Relaxed surfaces of EuCaN2 (C2/m)

Miller indices refer to the conventional cell with roughly a = 12.5 Å, b = 3.5 Å, c = 6.2 Å, beta = 96.0°. A slab's termination, or an adsorbate's site, needn't be the most stable one. Unless it was free, the lattice is the bulk crystal's, which may come from another functional.

A (001) slab (4 Ca, 4 Eu and 8 N atoms, net moment 25.1 μB), relaxed in r2SCAN+rVV10:
16
Lattice="3.4879 0 0 1.744 6.1271 0 0 0 26.6094" pbc="T T F"
Eu 3.488 1.628 7.758
N 1.744 2.806 8.657
N 3.488 0.179 9.571
Ca 3.488 4.334 9.587
Ca 1.744 1.634 10.745
N 1.744 5.815 10.762
N 3.488 3.059 11.838
Eu 1.744 4.39 12.656
Eu 3.488 1.726 13.953
N 1.744 3.058 14.771
N 3.488 0.302 15.847
Ca 3.488 4.483 15.864
Ca 1.744 1.783 17.022
N 1.744 5.938 17.038
N 3.488 3.311 17.952
Eu 1.744 4.489 18.852

A (100) slab (4 Ca, 4 Eu and 8 N atoms, net moment 28.2 μB), relaxed in r2SCAN+rVV10 with the first 6 atoms held:
16
Lattice="3.4879 0 0 0 6.1575 0 0 0 26.2489" pbc="T T F"
N 0 5.559 11.926
N 0 0.612 12.392
Eu 0 2.504 13.857
Ca 1.744 5.673 13.867
N 1.744 1.629 15.171
N 0 4.546 15.274
Eu 1.744 2.543 7.788
Ca 0 5.61 7.953
N 0 1.556 8.989
N 1.744 4.514 9.122
Ca 1.744 0.486 10.541
Eu 0 3.621 10.588
Ca 0 0.507 16.426
Eu 1.744 3.639 16.617
N 1.744 5.775 18.093
N 1.744 0.769 18.329

A (601) slab (12 Ca, 12 Eu and 24 N atoms, net moment 81.3 μB), relaxed in r2SCAN+rVV10 with the first 20 atoms held:
48
Lattice="3.4879 0 0 1.744 19.459 0 0 0 28.9843" pbc="T T F"
Eu 1.744 7.928 12.628
N 1.744 12.28 12.579
Ca 1.744 16.529 12.615
N 1.744 3.417 12.675
N 1.744 4.419 13.499
Eu 3.488 19.368 13.546
Ca 3.488 10.767 13.559
N 3.488 15.016 13.595
N 1.744 18.124 14.518
Ca 3.488 2.914 14.554
N 1.744 9.261 14.614
Eu 1.744 13.772 14.567
N 1.744 10.264 15.438
N 1.744 1.401 15.534
Eu 1.744 5.753 15.485
Ca 3.488 16.611 15.498
Eu 3.488 0.157 16.506
N 3.488 4.509 16.457
Ca 3.488 8.759 16.493
N 1.744 15.106 16.553
Eu 3.488 1.541 7.856
N 1.744 0.412 8.863
Ca 1.744 4.592 8.88
N 3.488 3.212 9.655
Eu 3.488 7.676 9.66
Ca 1.744 18.323 9.734
N 1.744 6.362 10.499
Eu 1.744 1.932 10.813
Ca 1.744 10.673 10.788
N 3.488 16.914 10.801
N 3.488 9.226 11.52
N 3.488 17.965 11.577
Ca 3.488 4.869 11.664
Eu 3.488 13.666 11.658
Ca 1.744 3.062 17.308
Eu 1.744 11.694 17.319
N 1.744 16.118 17.356
N 1.744 7.264 17.578
N 3.488 10.436 18.411
Ca 3.488 14.705 18.44
Eu 3.488 5.976 18.498
N 3.488 1.681 18.596
N 3.488 2.69 19.203
Ca 1.744 8.991 19.253
N 1.744 13.166 19.3
Eu 3.488 11.984 20.273
N 3.488 7.519 20.549
N 3.488 8.508 21.175

A (60-1) slab (12 Ca, 12 Eu and 24 N atoms, net moment 80.2 μB), relaxed in r2SCAN+rVV10 with the first 18 atoms held:
48
Lattice="3.4879 0 0 1.744 19.4654 0 0 0 28.232" pbc="T T F"
N 1.744 3.357 12.308
Ca 1.744 17.605 12.557
N 3.488 11.041 12.688
N 3.488 12.337 12.749
Ca 1.744 5.773 12.88
N 3.488 0.556 13.129
Eu 3.488 14.594 13.545
Eu 3.488 2.94 13.831
N 3.488 16.978 14.246
Ca 1.744 11.761 14.495
N 3.488 5.197 14.626
N 3.488 6.492 14.687
Ca 3.488 19.394 14.819
N 1.744 14.177 15.067
Eu 3.488 8.749 15.483
Eu 1.744 16.561 15.769
N 3.488 11.133 16.185
Ca 1.744 5.916 16.433
Eu 1.744 13.017 7.815
Ca 3.488 9.928 8.805
N 1.744 14.953 8.919
N 3.488 12.21 9.188
Ca 1.744 17.225 9.354
Eu 1.744 6.899 9.646
N 1.744 9.196 10.283
Eu 3.488 14.543 10.299
Ca 3.488 3.964 10.779
N 3.488 18.134 10.83
N 3.488 16.774 10.874
Ca 1.744 11.641 10.987
N 3.488 6.304 11.092
Eu 1.744 0.895 11.595
Eu 3.488 8.797 11.96
N 3.488 0.726 16.507
Ca 3.488 13.529 16.625
N 1.744 18.831 16.574
N 1.744 8.325 17.093
Eu 3.488 2.969 17.166
Eu 1.744 10.704 17.723
Ca 1.744 0.282 18.042
N 3.488 5.304 18.154
N 1.743 14.325 18.396
N 1.744 2.549 18.518
N 1.747 13.151 18.49
Ca 3.488 7.608 18.627
Eu 1.744 4.601 19.585
N 1.745 8.13 20.528
N 1.741 6.967 20.603
